Relaxed surfaces of BaCaSn2 (Pmmn)

Miller indices refer to the conventional cell with roughly a = 5.1 Å, b = 4.6 Å, c = 12.1 Å. A slab's termination, or an adsorbate's site, needn't be the most stable one. Unless it was free, the lattice is the bulk crystal's, which may come from another functional.

A (001) slab with Ca2Sn2 beyond the crystal's formula (Ba3Ca5Sn8), relaxed in r2SCAN:
16
Lattice="5.0715 0 0 0 9.1257 0 0 0 25.0556" pbc="T T F"
Ba 3.804 1.138 7.977
Ba 3.804 5.706 7.977
Sn 1.268 3.422 8.831
Sn 1.268 7.985 8.818
Sn 1.268 1.129 10.687
Sn 1.268 5.716 10.687
Ca 3.804 3.422 11.167
Ca 3.804 7.985 11.212
Ca 1.268 1.085 13.893
Ca 1.268 5.759 13.893
Sn 3.804 3.422 14.354
Sn 3.804 7.985 14.501
Sn 3.804 1.24 16.338
Sn 3.804 5.605 16.338
Ca 1.268 3.422 16.621
Ba 1.268 7.985 17.146

A (001) slab with CaSn3 beyond the crystal's formula (Ba3Ca4Sn9), relaxed in r2SCAN:
16
Lattice="6.822 0 0 0.7183 6.7841 0 0 0 25.0556" pbc="T T F"
Ba 5.117 0 7.989
Ba 2.065 3.392 7.989
Sn 1.706 0 8.833
Sn 5.476 3.392 8.823
Sn 0.179 1.697 10.695
Sn 3.95 5.088 10.695
Ca 3.595 1.7 11.192
Ca 7.356 5.084 11.192
Ca 0.208 1.665 13.925
Ca 3.922 5.119 13.925
Sn 3.619 1.722 14.416
Sn 7.332 5.063 14.416
Sn 5.117 0 16.335
Sn 2.065 3.392 16.335
Sn 1.706 0 16.422
Ba 5.476 3.392 17.257

A (001) slab with Ca2Sn2 beyond the crystal's formula (BaCa3Sn4), relaxed in r2SCAN:
8
Lattice="4.5629 0 0 0 5.0715 0 0 0 25.0556" pbc="T T F"
Ba 3.422 3.804 7.992
Sn 1.141 1.268 8.845
Sn 3.422 1.268 10.71
Ca 1.141 3.804 11.211
Ca 3.422 1.268 13.902
Sn 1.141 3.804 14.458
Sn 3.422 3.804 16.401
Ca 1.141 1.268 16.701

A (001) slab with Ba2Sn2 beyond the crystal's formula (Ba3CaSn4), relaxed in r2SCAN:
8
Lattice="4.5629 0 0 0 5.0715 0 0 0 25.191" pbc="T T F"
Ca 3.422 1.268 7.986
Sn 1.141 3.804 8.265
Sn 3.422 3.804 10.182
Ba 1.141 1.268 11.123
Ba 3.422 3.804 14.002
Sn 1.141 1.268 14.891
Sn 3.422 1.268 16.742
Ba 1.141 3.804 17.578
